Relaxed surfaces of RhSr2 (P-3m1)

Miller indices refer to the conventional cell with roughly a = 4.5 Å, c = 6.5 Å. A slab's termination, or an adsorbate's site, needn't be the most stable one. Unless it was free, the lattice is the bulk crystal's, which may come from another functional.

A (0001) slab (2 Rh and 4 Sr atoms), relaxed in r2SCAN:
6
Lattice="4.3739 0 0 -2.187 3.7879 0 0 0 25.3331" pbc="T T F"
Sr 2.187 1.263 7.729
Rh 0 0 9.189
Sr 0 2.525 10.737
Sr 2.187 1.263 14.596
Rh 0 0 16.144
Sr 0 2.525 17.604

A (0001) slab with H added as an adsorbate (1 H, 6 Rh and 12 Sr atoms), relaxed in r2SCAN with the first 9 atoms held:
19
Lattice="0 7.5758 0 -6.5609 3.7879 0 0 0 25.3331" pbc="T T F"
Sr -2.187 1.263 6.479
Sr -4.374 5.051 6.479
Sr 0 5.051 6.479
Rh 0 0 7.939
Rh -2.187 3.788 7.939
Rh -4.374 7.576 7.939
Sr -4.374 2.525 9.487
Sr 0 2.525 9.487
Sr -2.187 6.313 9.487
Sr -2.228 1.286 13.27
Sr 0 5.004 13.27
Sr -4.333 5.074 13.27
Rh 0 0 14.748
Rh -2.187 3.788 14.822
Rh -4.374 7.576 14.822
Sr -4.348 2.511 16.286
Sr 0 2.555 16.286
Sr -2.213 6.298 16.286
H 0 0 16.414

A (0001) slab with H added as an adsorbate (1 H, 6 Rh and 12 Sr atoms), relaxed in r2SCAN with the first 9 atoms held:
19
Lattice="0 7.5758 0 -6.5609 3.7879 0 0 0 25.3331" pbc="T T F"
Sr -2.187 1.263 6.479
Sr -4.374 5.051 6.479
Sr 0 5.051 6.479
Rh 0 0 7.939
Rh -2.187 3.788 7.939
Rh -4.374 7.576 7.939
Sr -4.374 2.525 9.487
Sr 0 2.525 9.487
Sr -2.187 6.313 9.487
Sr -4.229 5.132 13.332
Sr -6.558 8.672 13.332
Sr -2.209 1.275 13.373
H -0.36 0.208 14.987
Rh -5.49 3.17 15.004
Rh -2.558 3.486 15.124
Rh -4.298 8.048 15.124
Sr -6.358 6.146 16.313
Sr -1.941 6.221 16.313
Sr -4.048 2.337 17.305

A (0001) slab with CO added as an adsorbate (1 C, 1 O, 6 Rh and 12 Sr atoms), relaxed in r2SCAN with the first 9 atoms held:
20
Lattice="0 7.5758 0 -6.5609 3.7879 0 0 0 25.3331" pbc="T T F"
Sr -2.187 1.263 6.479
Sr -4.374 5.051 6.479
Sr 0 5.051 6.479
Rh 0 0 7.939
Rh -2.187 3.788 7.939
Rh -4.374 7.576 7.939
Sr -4.374 2.525 9.487
Sr 0 2.525 9.487
Sr -2.187 6.313 9.487
Sr -2.156 1.327 13.348
Sr -4.435 5.116 13.345
Sr -0.016 5.098 13.283
Rh -2.227 3.892 14.805
Rh -4.368 7.682 14.805
Rh -0.015 7.532 15.388
Sr -0.018 2.891 16.404
Sr -4.151 2.455 16.455
Sr -2.447 6.241 16.45
C -0.031 0.221 17.183
O -0.056 0.915 18.177

A (0001) slab with CO added as an adsorbate (1 C, 1 O, 6 Rh and 12 Sr atoms), relaxed in r2SCAN with the first 9 atoms held:
20
Lattice="0 7.5758 0 -6.5609 3.7879 0 0 0 25.3331" pbc="T T F"
Sr -2.187 1.263 6.479
Sr -4.374 5.051 6.479
Sr 0 5.051 6.479
Rh 0 0 7.939
Rh -2.187 3.788 7.939
Rh -4.374 7.576 7.939
Sr -4.374 2.525 9.487
Sr 0 2.525 9.487
Sr -2.187 6.313 9.487
Sr -2.177 1.257 13.316
Sr -4.404 5.047 13.312
Sr -0.012 5.079 13.312
Rh -2.201 3.795 14.791
Rh -4.387 7.584 14.791
Rh -0.009 0.005 15.49
Sr -4.128 2.383 16.422
Sr -0.012 2.833 16.419
Sr -2.46 6.17 16.419
C -0.021 0.012 17.293
O -0.043 0.025 18.486

A (0001) slab (6 Rh and 12 Sr atoms), relaxed in r2SCAN with the first 9 atoms held:
18
Lattice="0 7.5758 0 -6.5609 3.7879 0 0 0 25.3331" pbc="T T F"
Sr -2.187 1.263 6.479
Sr -4.374 5.051 6.479
Sr 0 5.051 6.479
Rh 0 0 7.939
Rh -2.187 3.788 7.939
Rh -4.374 7.576 7.939
Sr -4.374 2.525 9.487
Sr 0 2.525 9.487
Sr -2.187 6.313 9.487
Sr -2.187 1.269 13.378
Sr -4.374 5.057 13.378
Sr 0 5.058 13.378
Rh 0 0.008 14.935
Rh -2.187 3.795 14.93
Rh -4.374 7.583 14.93
Sr -4.375 2.532 16.394
Sr 0 2.533 16.392
Sr -2.186 6.32 16.394
